Relaxed surfaces of LiIn2AsTe2 (I-4m2)

Miller indices refer to the conventional cell with roughly a = 4.4 Å, c = 19.7 Å. A slab's termination, or an adsorbate's site, needn't be the most stable one. Unless it was free, the lattice is the bulk crystal's, which may come from another functional.

A (001) slab (4 As, 8 In, 4 Li and 8 Te atoms), relaxed in r2SCAN+rVV10:
24
Lattice="6.2147 0 0 0 6.2147 0 0 0 33.5358" pbc="T T F"
Li 0 0 7.959
Te 1.734 1.734 8.747
Te 4.48 4.48 8.747
In 3.107 0 10.481
In 0 3.107 10.481
As 4.678 1.537 11.969
As 1.537 4.678 11.969
In 3.107 3.107 13.423
In 0 0 13.479
Te 1.566 1.566 15.176
Te 4.649 4.649 15.176
Li 3.107 0 16.768
Li 0 3.107 16.768
Te 4.673 1.541 18.36
Te 1.541 4.673 18.36
In 0 0 20.113
In 3.107 3.107 20.057
As 1.57 1.57 21.567
As 4.644 4.644 21.567
In 3.107 0 23.055
In 0 3.107 23.055
Te 4.842 1.373 24.789
Te 1.373 4.842 24.789
Li 3.107 3.107 25.577

A (116) slab (5 As, 10 In, 5 Li and 10 Te atoms), relaxed in r2SCAN+rVV10:
30
Lattice="6.2147 0 0 0 13.3798 0 0 0 23.4181" pbc="T T F"
Te 4.728 6.851 6.792
As 4.535 2.396 7.131
Te 4.56 11.518 7.107
Li 5.98 9.153 7.388
In 5.795 4.593 7.753
In 5.941 0.397 7.927
Li 3.347 6.98 9.131
Te 1.642 9.137 9.34
In 3.211 2.38 9.439
Te 1.728 4.761 9.505
As 1.667 0.223 9.645
In 3.2 11.432 9.552
Te 4.707 6.925 11.583
In 0.073 9.227 11.646
Li 0.143 4.72 11.709
As 4.758 11.41 11.709
In 0.073 0.213 11.772
Te 4.707 2.515 11.836
As 1.667 9.217 13.773
Te 1.728 4.679 13.913
In 3.2 11.388 13.866
In 3.211 7.06 13.979
Te 1.642 0.304 14.078
Li 3.347 2.46 14.287
In 5.941 9.043 15.491
In 5.795 4.847 15.665
Li 5.98 0.287 16.03
As 4.535 7.045 16.287
Te 4.56 11.302 16.311
Te 4.728 2.59 16.626

A (100) slab (5 As, 10 In, 5 Li and 10 Te atoms), relaxed in r2SCAN+rVV10:
30
Lattice="4.3944 0 0 0 19.1958 0 0 0 23.1289" pbc="T T F"
Te 2.197 1.879 6.823
Te 2.197 7.816 6.813
As 2.197 14.505 6.989
Li 0 0.43 7.322
In 0 6.408 7.74
In 0 13.277 7.68
In 2.197 3.039 9.235
Li 2.197 9.458 9.199
In 2.197 15.817 9.307
Te 0 17.557 9.258
Te 0 11.055 9.364
As 0 4.574 9.506
Te 2.197 1.475 11.564
In 0 6.194 11.564
Te 2.197 7.964 11.564
In 0 12.839 11.564
As 2.197 14.356 11.564
Li 0 19.036 11.564
As 0 4.574 13.623
Te 0 11.055 13.765
In 2.197 15.817 13.822
In 2.197 3.039 13.894
Li 2.197 9.458 13.93
Te 0 17.557 13.87
In 0 6.408 15.389
In 0 13.277 15.449
Li 0 0.43 15.807
As 2.197 14.505 16.14
Te 2.197 1.879 16.306
Te 2.197 7.816 16.316

A (001) slab (6 As, 12 In, 6 Li and 12 Te atoms), relaxed in r2SCAN+rVV10 with the first 14 atoms held:
36
Lattice="6.2147 0 0 0 6.2147 0 0 0 43.1338" pbc="T T F"
Li 3.107 0 16.768
Li 0 3.107 16.768
Te 4.661 1.554 18.358
Te 1.554 4.661 18.358
In 0 0 20.083
In 3.107 3.107 20.083
As 1.554 1.554 21.567
As 4.661 4.661 21.567
In 3.107 0 23.05
In 0 3.107 23.05
Te 4.661 1.554 24.775
Te 1.554 4.661 24.775
Li 0 0 26.366
Li 3.107 3.107 26.366
Li 0 0 7.959
Te 1.734 1.734 8.747
Te 4.48 4.48 8.747
In 3.107 0 10.481
In 0 3.107 10.481
As 4.678 1.537 11.969
As 1.537 4.678 11.969
In 3.107 3.107 13.423
In 0 0 13.479
Te 1.566 1.566 15.176
Te 4.649 4.649 15.176
Te 1.566 1.541 27.958
Te 4.649 4.673 27.958
In 3.107 0 29.711
In 0 3.107 29.655
As 4.678 1.57 31.165
As 1.537 4.644 31.165
In 0 0 32.653
In 3.107 3.107 32.653
Te 1.734 1.373 34.387
Te 4.48 4.842 34.387
Li 0 3.107 35.175
